Relaxed point defects in ZnAl2Te4 (I-4)

Each is one defect in a periodic cell, named by the atoms that it adds and removes. Nearby atoms may have rearranged, and its site needn't be the most stable one. Unless it was free, the lattice is the bulk crystal's, which may come from another functional.

Zn in place of one Te atom (Al16Te31Zn9, charge -1, atomic moments summing to 0.5 μB), relaxed in r2SCAN:
56
Lattice="-12.0889 0 0 0 -12.0889 0 -6.0444 -6.0444 11.9039" pbc="T T T"
Al -9.021 -9.295 0.012
Al -2.979 -9.057 0.035
Zn -12.07 -6.134 0.025
Zn -6.041 -6.051 0.001
Al -3.007 -3.033 0.008
Zn -11.974 -12.074 0.067
Zn -10.683 -10.418 1.401
Te -7.621 -7.531 1.508
Te -7.655 -1.413 1.526
Te -4.453 -10.632 1.568
Te -1.556 -7.548 1.63
Te -10.494 -4.588 1.57
Te -4.471 -4.568 1.577
Te -1.588 -1.46 1.56
Al -6.043 -9.035 2.947
Al -6.077 -2.992 2.947
Al -12.068 -9.283 3.029
Al -12.094 -3.016 2.958
Te -10.567 -13.46 4.351
Te -4.518 -13.517 4.384
Te -7.637 -10.604 4.36
Te -10.599 -7.498 4.407
Te -4.487 -7.467 4.395
Te -13.64 -4.593 4.398
Te -7.62 -4.6 4.358
Te -13.77 -10.668 4.502
Zn -9.069 -15.066 5.898
Zn -3.029 -15.1 5.948
Al -6.079 -12.06 5.938
Al -6.05 -6.024 5.944
Al -12.139 -12.082 5.977
Zn -9.087 -9.009 5.951
Zn -3.078 -9.047 6.019
Al -12.076 -6.029 5.975
Te -7.47 -13.657 7.504
Te -10.643 -10.533 7.516
Te -13.506 -7.617 7.526
Te -7.466 -7.589 7.528
Te -4.604 -4.482 7.523
Te -10.615 -4.443 7.503
Te -13.538 -13.665 7.551
Te -4.672 -10.519 7.563
Al -15.143 -12.093 8.941
Al -9.053 -12.094 8.925
Al -15.07 -6.044 8.922
Al -9.035 -6.004 8.933
Te -13.433 -16.545 10.211
Te -13.548 -10.501 10.328
Te -16.65 -7.627 10.316
Te -10.585 -7.628 10.324
Te -7.472 -16.545 10.37
Te -16.608 -13.708 10.365
Te -10.595 -13.669 10.358
Te -7.492 -10.543 10.375
Al -15.113 -9.074 11.89
Zn -12.068 -6.026 11.853

Zn in place of one Te atom (Al16Te31Zn9, charge -3, atomic moments summing to 0.4 μB), loosely relaxed in r2SCAN:
56
Lattice="-12.0889 0 0 0 -12.0889 0 -6.0444 -6.0444 11.9039" pbc="T T T"
Zn -6.097 -6.058 0.009
Al -3.047 -3.029 0.018
Al -9.476 -9.315 0.515
Zn -11.829 -11.596 0.565
Te -4.478 -10.595 1.535
Te -1.56 -7.575 1.54
Te -10.554 -4.598 1.534
Te -7.648 -7.496 1.562
Te -4.445 -4.647 1.579
Te -7.628 -1.473 1.563
Te -1.63 -1.485 1.551
Zn -9.725 -11.364 2.07
Al -11.636 -9.518 2.101
Al -6.067 -9.019 2.931
Al -12.156 -3.038 2.929
Al -6.038 -3.052 2.973
Te -13.573 -10.586 4.264
Te -10.646 -7.521 4.296
Te -10.588 -13.537 4.381
Te -4.511 -13.509 4.386
Te -7.628 -10.618 4.382
Te -4.5 -7.503 4.418
Te -13.655 -4.616 4.412
Te -7.632 -4.607 4.392
Al -12.204 -12.031 5.881
Zn -15.019 -9.142 5.892
Zn -9.163 -8.946 5.866
Al -12.055 -6.107 5.925
Zn -9.109 -15.118 5.972
Zn -3.032 -15.103 5.956
Al -6.065 -12.06 5.967
Al -6.065 -6.053 5.963
Te -13.55 -13.621 7.523
Te -7.498 -13.648 7.53
Te -10.677 -10.527 7.453
Te -4.6 -10.493 7.51
Te -13.565 -7.586 7.535
Te -7.529 -7.595 7.523
Te -10.717 -4.483 7.543
Te -4.629 -4.482 7.522
Al -9.117 -12.069 8.895
Al -15.165 -12.089 8.975
Al -15.127 -6.028 9.003
Al -9.095 -6.007 8.961
Te -10.689 -13.648 10.29
Te -7.556 -10.481 10.297
Te -7.542 -16.573 10.378
Te -13.721 -16.452 10.446
Te -16.633 -13.681 10.394
Te -13.589 -10.46 10.358
Te -10.67 -7.617 10.362
Te -16.756 -7.472 10.477
Zn -12.157 -18.035 11.845
Zn -6.123 -12.153 11.831
Al -9.076 -15.055 11.852
Al -15.203 -9.027 11.887

Al in place of one Te atom (Al17Te31Zn8, charge +3), loosely relaxed in r2SCAN:
56
Lattice="-12.0889 0 0 0 -12.0889 0 -6.0444 -6.0444 11.9039" pbc="T T T"
Al -3.188 -9.159 0.026
Al -3.047 -3.043 0.047
Zn -6.014 -0.031 0.047
Al -11.523 -9.662 0.089
Zn -6.067 -6.033 0.056
Al -9.011 -3.041 0.054
Te -1.16 -7.873 1.308
Te -7.678 -7.54 1.618
Te -4.445 -4.618 1.617
Te -7.622 -1.443 1.593
Te -4.453 -10.693 1.675
Te -10.422 -4.584 1.668
Te -1.609 -1.468 1.655
Al -6.062 -9.096 3.026
Al -12.055 -3.028 3.039
Al -6.04 -3.027 2.996
Al -12.467 -8.749 3.67
Te -4.44 -7.482 4.341
Te -10.481 -13.49 4.377
Te -4.483 -13.547 4.425
Te -7.643 -10.696 4.381
Te -13.631 -4.665 4.381
Te -7.591 -4.621 4.407
Te -13.715 -10.774 4.475
Te -10.463 -7.447 4.495
Al -5.996 -6.04 5.939
Zn -3.024 -3.067 5.949
Zn -9.016 -15.087 5.953
Al -12.007 -12.141 6.029
Al -6.062 -12.113 5.969
Zn -9.019 -9.167 6.027
Zn -3.07 -9.028 6
Al -12.081 -5.98 6.05
Te -13.479 -13.723 7.525
Te -4.643 -10.497 7.532
Te -7.384 -7.669 7.506
Te -7.444 -13.681 7.582
Te -10.65 -10.534 7.598
Te -13.48 -7.643 7.552
Te -4.607 -4.487 7.558
Te -10.611 -4.43 7.579
Al -14.996 -12.004 8.773
Al -9.083 -6.181 8.788
Al -15.076 -6.049 8.901
Al -9.042 -12.119 8.962
Te -13.474 -16.596 10.315
Te -16.576 -13.56 10.302
Te -16.598 -7.671 10.333
Te -7.571 -16.59 10.364
Te -10.646 -13.661 10.395
Te -13.528 -10.507 10.352
Te -7.517 -10.471 10.358
Te -10.597 -7.627 10.357
Al -14.953 -15.083 11.787
Zn -17.953 -11.833 11.829
Zn -6.185 -6.38 11.772

Al in place of one Te atom (Al17Te31Zn8, charge -3), loosely relaxed in r2SCAN:
56
Lattice="-12.0889 0 0 0 -12.0889 0 -6.0444 -6.0444 11.9039" pbc="T T T"
Zn -6.077 -6.06 0.025
Al -3.026 -3.013 0.036
Zn -11.637 -11.519 0.35
Al -9.452 -9.412 0.361
Te -4.486 -10.595 1.523
Te -7.662 -7.522 1.502
Te -10.53 -4.567 1.528
Te -1.575 -1.444 1.497
Te -1.534 -7.569 1.563
Te -4.427 -4.637 1.581
Te -7.643 -1.446 1.551
Al -9.949 -11.164 2.117
Al -11.705 -9.402 2.49
Al -6.085 -9.011 2.905
Al -12.152 -3.006 2.907
Al -6.041 -3.036 2.936
Te -13.63 -10.583 4.312
Te -10.603 -7.456 4.324
Te -10.578 -13.547 4.397
Te -4.511 -13.507 4.366
Te -7.614 -10.619 4.383
Te -4.511 -7.495 4.4
Te -13.647 -4.599 4.395
Te -7.624 -4.592 4.371
Zn -3.027 -15.094 5.936
Al -12.182 -12.03 5.888
Zn -15.079 -9.119 5.914
Zn -9.14 -8.961 5.871
Al -12.057 -6.061 5.935
Al -6.066 -6.04 5.944
Al -6.044 -12.055 5.959
Zn -9.09 -3.032 5.971
Te -13.542 -13.616 7.514
Te -7.475 -13.649 7.513
Te -10.661 -10.525 7.457
Te -4.608 -10.513 7.537
Te -13.535 -7.6 7.493
Te -7.517 -7.59 7.515
Te -4.605 -4.493 7.497
Te -10.679 -4.475 7.553
Al -9.091 -12.078 8.892
Al -15.144 -12.095 8.987
Al -15.091 -6.054 8.954
Al -9.074 -6.014 8.974
Te -13.654 -16.464 10.333
Te -10.648 -13.646 10.313
Te -7.549 -10.497 10.318
Te -16.72 -7.548 10.345
Te -7.512 -16.556 10.37
Te -16.639 -13.691 10.386
Te -13.555 -10.474 10.354
Te -10.652 -7.624 10.361
Zn -12.166 -18.035 11.821
Al -9.047 -15.069 11.872
Zn -6.084 -12.139 11.856
Al -15.179 -9.014 11.852

Al in place of one Te atom (Al17Te31Zn8, charge +2, atomic moments summing to 0.4 μB), relaxed in r2SCAN:
56
Lattice="-12.0889 0 0 0 -12.0889 0 -6.0444 -6.0444 11.9039" pbc="T T T"
Zn -6.059 -6.023 0.03
Al -9.023 -3.026 0.024
Al -3.056 -3.045 0.022
Zn -6.031 -0.02 0.011
Al -11.319 -9.981 0.671
Te -1.08 -7.949 1.297
Te -4.451 -10.678 1.629
Te -7.645 -7.493 1.606
Te -10.434 -4.588 1.627
Te -4.447 -4.616 1.603
Te -1.639 -1.496 1.632
Te -7.623 -1.445 1.581
Al -6.043 -9.071 2.988
Al -12.076 -3.038 2.998
Al -6.044 -3.029 2.983
Al -12.505 -8.732 3.692
Te -10.503 -13.492 4.343
Te -4.435 -7.472 4.34
Te -4.49 -13.542 4.415
Te -7.631 -10.666 4.356
Te -13.635 -4.667 4.37
Te -7.597 -4.618 4.401
Te -13.73 -10.781 4.471
Te -10.477 -7.45 4.491
Zn -9.053 -15.09 5.933
Al -6.006 -6.044 5.939
Zn -15.102 -3.058 5.941
Al -12.017 -12.152 6.015
Al -6.061 -12.09 5.952
Zn -9.008 -9.146 6.019
Zn -3.081 -9.026 6.004
Al -12.094 -5.977 6.048
Te -13.48 -13.713 7.525
Te -7.461 -13.671 7.532
Te -4.634 -10.499 7.529
Te -7.41 -7.647 7.511
Te -4.602 -4.484 7.531
Te -10.643 -10.543 7.569
Te -13.511 -7.619 7.555
Te -10.629 -4.436 7.565
Al -15.02 -12.029 8.825
Al -9.038 -12.123 8.948
Al -9.064 -6.121 8.858
Al -15.108 -6.036 8.943
Te -16.593 -13.6 10.226
Te -13.517 -16.558 10.343
Te -7.523 -16.576 10.28
Te -13.517 -10.482 10.333
Te -10.621 -7.638 10.335
Te -10.622 -13.664 10.396
Te -7.516 -10.485 10.351
Te -16.652 -7.64 10.369
Al -15.031 -15.033 11.836
Zn -17.908 -11.893 11.758
Al -9.157 -15.246 11.863
Zn -6.155 -6.233 11.897

Al in place of one Te atom (Al17Te31Zn8, charge -2, atomic moments summing to 0.3 μB), relaxed in r2SCAN:
56
Lattice="-12.0889 0 0 0 -12.0889 0 -6.0444 -6.0444 11.9039" pbc="T T T"
Al -2.955 -9.074 0.004
Zn -12.085 -6.124 0.002
Al -3.029 -3.049 0.006
Zn -11.805 -12.085 0.224
Al -9.072 -9.248 0.177
Te -4.476 -10.611 1.547
Te -7.595 -7.449 1.526
Te -10.513 -4.566 1.549
Te -1.627 -1.485 1.534
Te -7.677 -1.416 1.527
Te -1.55 -7.552 1.607
Te -4.458 -4.6 1.578
Al -10.384 -10.769 1.667
Al -11.919 -9.233 2.924
Al -6.063 -9.018 2.932
Al -12.132 -3.01 2.938
Al -6.077 -3 2.922
Te -7.665 -10.609 4.327
Te -10.583 -13.485 4.356
Te -4.525 -13.498 4.351
Te -13.703 -10.609 4.418
Te -4.504 -7.482 4.414
Te -10.575 -7.413 4.401
Te -13.654 -4.589 4.407
Te -7.629 -4.578 4.369
Zn -9.106 -15.077 5.925
Zn -3.056 -15.08 5.933
Al -12.154 -12.056 5.937
Al -6.087 -12.046 5.913
Zn -9.102 -8.989 5.908
Al -6.067 -6.019 5.948
Zn -3.042 -9.073 5.99
Al -12.086 -6.014 5.985
Te -7.475 -13.652 7.492
Te -13.549 -13.638 7.522
Te -10.644 -10.527 7.487
Te -4.648 -10.534 7.53
Te -13.528 -7.591 7.525
Te -7.496 -7.584 7.519
Te -4.616 -4.474 7.516
Te -10.647 -4.446 7.544
Al -9.059 -12.09 8.902
Al -15.153 -12.099 8.963
Al -15.107 -6.042 8.951
Al -9.052 -6.002 8.967
Te -16.691 -7.684 10.246
Te -13.516 -16.513 10.26
Te -10.587 -13.676 10.337
Te -13.542 -10.495 10.325
Te -7.507 -10.532 10.348
Te -10.623 -7.639 10.334
Te -7.456 -16.618 10.414
Te -16.605 -13.717 10.398
Zn -12.113 -18.097 11.84
Zn -12.06 -12.084 11.88
Al -15.138 -9.052 11.853

Al in place of one Zn atom (Al33Te64Zn15, charge +1), relaxed in r2SCAN:
112
Lattice="0 -12.0889 -11.9039 -12.0889 0 -11.9039 12.0889 0 -11.9039" pbc="T T T"
Te -1.572 -10.667 -31.314
Zn 3.025 -9.073 -29.755
Te -4.622 -10.52 -28.181
Te 1.428 -10.516 -28.182
Te -1.427 -7.618 -28.193
Al -3.023 -12.087 -26.786
Te -7.495 -10.508 -25.379
Te -1.46 -10.503 -25.377
Te 4.581 -10.498 -25.381
Te -4.579 -7.632 -25.377
Te 1.465 -7.635 -25.375
Te -1.453 -4.464 -25.385
Zn 6.028 -12.082 -23.811
Al -3.018 -9.068 -23.809
Al 3.023 -9.071 -23.803
Al 9.044 -9.046 -23.765
Zn -0.005 -6.065 -23.812
Zn 6.045 -6.048 -23.806
Al 3.047 -3.044 -23.764
Te -10.516 -10.631 -22.245
Te -4.453 -10.634 -22.241
Te 1.591 -10.635 -22.239
Te 7.629 -10.638 -22.23
Te -7.648 -7.507 -22.238
Te -1.598 -7.499 -22.234
Te 4.451 -7.499 -22.237
Te -4.444 -4.579 -22.24
Te 1.587 -4.601 -22.236
Te -1.575 -1.456 -22.245
Al -6.038 -9.067 -20.839
Al 0 -9.067 -20.842
Al 6.034 -9.064 -20.825
Al 12.045 -9.053 -20.798
Al 0.042 -3.035 -20.798
Te -1.564 -10.655 -19.434
Te 4.475 -10.66 -19.422
Te -7.6 -10.649 -19.424
Te -10.528 -7.491 -19.426
Te -4.482 -7.474 -19.43
Te 1.56 -7.475 -19.432
Te 7.603 -7.48 -19.425
Te -7.604 -4.617 -19.431
Te -1.56 -4.601 -19.427
Te 4.486 -4.613 -19.426
Te -4.487 -1.441 -19.423
Te 1.572 -1.424 -19.409
Al 6.046 -12.081 -17.854
Zn -3.019 -9.064 -17.872
Zn 3.024 -9.053 -17.866
Zn 9.052 -9.064 -17.852
Al -6.044 -6.045 -17.855
Al 0.008 -6.045 -17.855
Al 6.045 -6.045 -17.853
Al 12.082 -6.044 -17.855
Zn -3.024 -3.02 -17.851
Zn 3.038 -3.029 -17.853
Zn 9.064 -3.039 -17.866
Al 6.044 -0.007 -17.855
Al 0 -0.001 -17.832
Te -4.606 -10.518 -16.287
Te 1.416 -10.512 -16.299
Te -7.47 -7.614 -16.285
Te -1.44 -7.605 -16.291
Te 4.615 -7.613 -16.285
Te -10.653 -4.48 -16.289
Te -4.621 -4.475 -16.284
Te 1.424 -4.469 -16.288
Te 7.471 -4.475 -16.283
Te -7.486 -1.567 -16.288
Te -1.433 -1.572 -16.279
Te 4.617 -1.565 -16.281
Al 3.034 -12.049 -14.924
Al -9.068 -6.052 -14.886
Al 9.064 -6.051 -14.896
Al -3.023 -6.035 -14.885
Al 3.023 -6.038 -14.897
Al 3.02 -0.001 -14.882
Al 9.055 -0.038 -14.927
Te -1.464 -10.517 -13.464
Te -4.574 -7.642 -13.476
Te 1.455 -7.627 -13.481
Te -7.513 -4.451 -13.474
Te -1.463 -4.456 -13.47
Te 4.58 -4.46 -13.473
Te -10.623 -1.575 -13.464
Te -4.58 -1.593 -13.478
Te 1.461 -1.589 -13.474
Te 7.498 -1.58 -13.477
Al 3.041 -9.046 -11.944
Zn 0.006 -6.029 -11.908
Zn 6.044 -6.045 -11.913
Al -3.022 -3.019 -11.899
Al 3.019 -3.022 -11.905
Al 9.049 -3.044 -11.945
Zn -6.027 -0.01 -11.907
Zn 0 -0.002 -11.908
Te -1.592 -7.485 -10.329
Te -4.455 -4.589 -10.336
Te 1.594 -4.588 -10.332
Te -1.594 -1.453 -10.334
Te 4.449 -1.453 -10.336
Te -7.632 -1.449 -10.324
Al -6.036 -3.026 -8.921
Al -0.002 -3.021 -8.937
Al 6.037 -3.02 -8.935
Te -1.559 -4.616 -7.528
Te -4.476 -1.433 -7.518
Te 1.566 -1.436 -7.53
Zn 3.02 -3.027 -5.968
Al 0 -0.001 -5.974
Te -1.418 -1.579 -4.397
Al 0.001 -0.001 -0.003

Zn in place of one Al atom (Al31Te64Zn17, charge -1), relaxed in r2SCAN:
112
Lattice="0 -12.0889 -11.9039 -12.0889 0 -11.9039 12.0889 0 -11.9039" pbc="T T T"
Te -1.572 -10.662 -31.342
Al -6.033 -12.085 -29.759
Zn -2.995 -9.099 -29.802
Al 0.005 -6.057 -29.757
Zn 2.991 -9.094 -29.724
Te -4.606 -10.527 -28.194
Te 1.42 -10.506 -28.176
Te -1.436 -7.615 -28.197
Al 3.007 -12.045 -26.822
Al 3.02 -6.049 -26.786
Te -7.514 -10.501 -25.367
Te -1.475 -10.513 -25.392
Te 4.592 -10.503 -25.369
Te -4.58 -7.631 -25.376
Te 1.46 -7.635 -25.377
Te -1.468 -4.467 -25.377
Zn 6.045 -12.081 -23.808
Al -3.02 -9.081 -23.816
Al 3.027 -9.068 -23.814
Al 9.069 -9.061 -23.794
Zn 0.006 -6.048 -23.813
Al -3.009 -3.019 -23.797
Al 3.019 -3.027 -23.795
Zn -0.001 -0.001 -23.794
Te -10.512 -10.62 -22.228
Te -4.464 -10.627 -22.239
Te 1.583 -10.63 -22.249
Te 7.637 -10.635 -22.236
Te -7.638 -7.5 -22.238
Te -1.597 -7.505 -22.246
Te 4.449 -7.5 -22.236
Te -4.457 -4.586 -22.241
Te 1.587 -4.6 -22.245
Te -1.585 -1.464 -22.225
Al -6.052 -9.067 -20.828
Al 0 -9.063 -20.841
Al 6.048 -9.064 -20.838
Al 12.046 -9.077 -20.803
Al -6.041 -3.02 -20.827
Al 0.038 -3.01 -20.807
Al 6.035 -3.021 -20.836
Te -1.558 -10.652 -19.424
Te 4.487 -10.656 -19.428
Te -7.608 -10.648 -19.419
Te -10.532 -7.488 -19.421
Te -4.488 -7.477 -19.423
Te 1.558 -7.481 -19.42
Te 7.601 -7.48 -19.422
Te -7.604 -4.614 -19.424
Te -1.556 -4.602 -19.42
Te 4.486 -4.61 -19.421
Te -4.482 -1.441 -19.419
Te 1.566 -1.43 -19.436
Zn -3.023 -9.062 -17.858
Zn 3.028 -9.068 -17.861
Al -0.006 -6.034 -17.853
Al 6.044 -6.044 -17.866
Zn -9.068 -3.03 -17.857
Zn 2.994 -2.99 -17.897
Zn 9.059 -3.022 -17.86
Zn -0.004 -0.001 -17.853
Al 6.031 -0.005 -17.854
Al -6.046 -6.045 -17.845
Zn -2.994 -2.998 -17.821
Te -4.617 -10.522 -16.289
Te 1.429 -10.521 -16.284
Te -7.477 -7.604 -16.288
Te -1.433 -7.609 -16.283
Te 4.615 -7.608 -16.289
Te -10.662 -4.478 -16.281
Te -4.617 -4.483 -16.286
Te 1.43 -4.471 -16.292
Te 7.468 -4.477 -16.286
Te -7.478 -1.564 -16.292
Te -1.428 -1.582 -16.275
Te 4.604 -1.561 -16.288
Al -3.027 -12.085 -14.881
Al -3.026 -6.04 -14.882
Al 3.018 -6.037 -14.897
Al 9.067 -6.05 -14.897
Al -3.014 -0.045 -14.917
Te -1.466 -10.506 -13.464
Te -4.579 -7.634 -13.469
Te 1.467 -7.623 -13.474
Te -7.512 -4.458 -13.469
Te -1.462 -4.456 -13.472
Te 4.578 -4.458 -13.472
Te -10.622 -1.583 -13.466
Te -4.596 -1.588 -13.465
Te 1.473 -1.578 -13.486
Te 7.513 -1.588 -13.465
Al 3.007 -9.068 -11.894
Zn -6.046 -6.045 -11.906
Zn -0.009 -6.044 -11.909
Zn 6.042 -6.045 -11.909
Al -3.03 -3.021 -11.91
Al 3.018 -3.008 -11.91
Zn -6.049 -0.009 -11.903
Zn -0.002 -0.001 -11.93
Te -1.592 -7.486 -10.338
Te -4.457 -4.584 -10.333
Te 1.591 -4.583 -10.342
Te -7.644 -1.451 -10.33
Te -1.589 -1.457 -10.341
Te 4.457 -1.458 -10.331
Al -0.004 -3.025 -8.935
Te -1.558 -4.61 -7.515
Te -4.488 -1.434 -7.522
Te 1.557 -1.438 -7.52
Al 0 0 -5.949
Te -1.436 -1.563 -4.382
Al 3.024 0 -2.979

One Zn vacancy (Al32Te64Zn15, charge -2), relaxed in r2SCAN:
111
Lattice="0 -12.0889 -11.9039 -12.0889 0 -11.9039 12.0889 0 -11.9039" pbc="T T T"
Te -1.518 -10.623 -31.362
Zn -2.992 -9.083 -29.789
Te -4.601 -10.526 -28.21
Te 1.427 -10.522 -28.211
Te -1.435 -7.603 -28.195
Al 3.02 -12.083 -26.806
Al -3.016 -6.039 -26.775
Te -7.514 -10.491 -25.367
Te -1.468 -10.505 -25.376
Te 4.575 -10.508 -25.376
Te -4.583 -7.633 -25.376
Te 1.46 -7.627 -25.38
Te -1.486 -4.452 -25.358
Zn -6.074 -12.082 -23.816
Al -3.029 -9.067 -23.801
Al 3.021 -9.059 -23.814
Zn -6.043 -6.046 -23.796
Zn 0.004 -6.016 -23.809
Al -9.088 -9.108 -23.733
Al -2.998 -2.981 -23.733
Te -10.555 -10.648 -22.315
Te 7.646 -10.615 -22.264
Te 1.596 -4.578 -22.256
Te -1.534 -1.442 -22.312
Te -4.458 -10.634 -22.236
Te 1.587 -10.625 -22.239
Te -7.624 -7.487 -22.233
Te -1.59 -7.504 -22.239
Te 4.452 -7.498 -22.243
Te -4.464 -4.6 -22.234
Al 6.054 -9.076 -20.861
Al -0.081 -3.019 -20.915
Al -6.054 -9.064 -20.836
Al -0.007 -9.068 -20.824
Al -6.033 -3.024 -20.835
Te 1.521 -1.466 -19.459
Te -7.625 -10.661 -19.448
Te -1.559 -10.658 -19.408
Te 4.498 -10.654 -19.429
Te -4.488 -7.493 -19.409
Te 1.556 -7.491 -19.407
Te 7.602 -7.485 -19.43
Te -10.531 -7.45 -19.42
Te -7.598 -4.595 -19.408
Te -1.555 -4.64 -19.42
Te 4.488 -4.605 -19.429
Te -4.46 -1.429 -19.447
Al -6.053 -12.07 -17.867
Zn -9.074 -9.055 -17.889
Al 6.046 -6.045 -17.86
Zn -3.012 -3.036 -17.888
Zn 2.993 -3.006 -17.885
Al -6.034 -0.02 -17.866
Al 0.001 0 -17.892
Zn -3.032 -9.079 -17.83
Zn 3.01 -9.103 -17.847
Al -0.017 -6.059 -17.836
Al -12.069 -6.03 -17.836
Al -6.043 -6.045 -17.85
Zn -9.056 -3.011 -17.828
Te 1.459 -10.556 -16.259
Te -4.633 -10.529 -16.283
Te -7.491 -7.605 -16.295
Te -1.422 -7.64 -16.258
Te 4.607 -7.608 -16.295
Te -4.598 -4.484 -16.294
Te 1.435 -4.485 -16.289
Te 7.481 -4.479 -16.292
Te -10.668 -4.447 -16.256
Te -7.456 -1.559 -16.283
Te -1.426 -1.566 -16.307
Te 4.602 -1.563 -16.307
Al -3.022 -6.059 -14.882
Al -9.066 -6.029 -14.882
Al 3.017 -6.049 -14.871
Al -3.018 -0.006 -14.9
Al -3.007 -12.016 -14.803
Al -9.081 -0.073 -14.802
Te -4.583 -7.628 -13.472
Te 1.489 -7.638 -13.455
Te -7.502 -4.463 -13.47
Te -1.457 -4.463 -13.475
Te 4.587 -4.457 -13.472
Te -4.574 -1.582 -13.471
Te 1.47 -1.583 -13.473
Te 7.517 -1.598 -13.462
Te -1.419 -10.589 -13.389
Te -10.669 -1.5 -13.388
Al -2.961 -9.106 -11.982
Al -9.125 -2.984 -11.982
Zn -0.002 -6.074 -11.906
Zn -6.042 -6.047 -11.929
Al -3.019 -3.03 -11.909
Al 3.032 -3.022 -11.899
Zn 0.001 -0.001 -11.907
Zn 6.075 -0.009 -11.914
Te -1.595 -7.511 -10.352
Te -7.646 -1.474 -10.358
Te -4.451 -4.591 -10.339
Te 1.59 -4.581 -10.338
Te -1.587 -1.462 -10.334
Te 4.459 -1.454 -10.333
Al 0.083 -9.069 -9.012
Al -6.052 -3.014 -8.957
Al 0.009 -3.02 -8.92
Te -1.553 -4.598 -7.503
Te -4.497 -1.437 -7.524
Te 1.56 -1.431 -7.502
Zn -3.009 -2.989 -5.942
Al 0 0 -5.916
Te -1.458 -1.533 -4.356
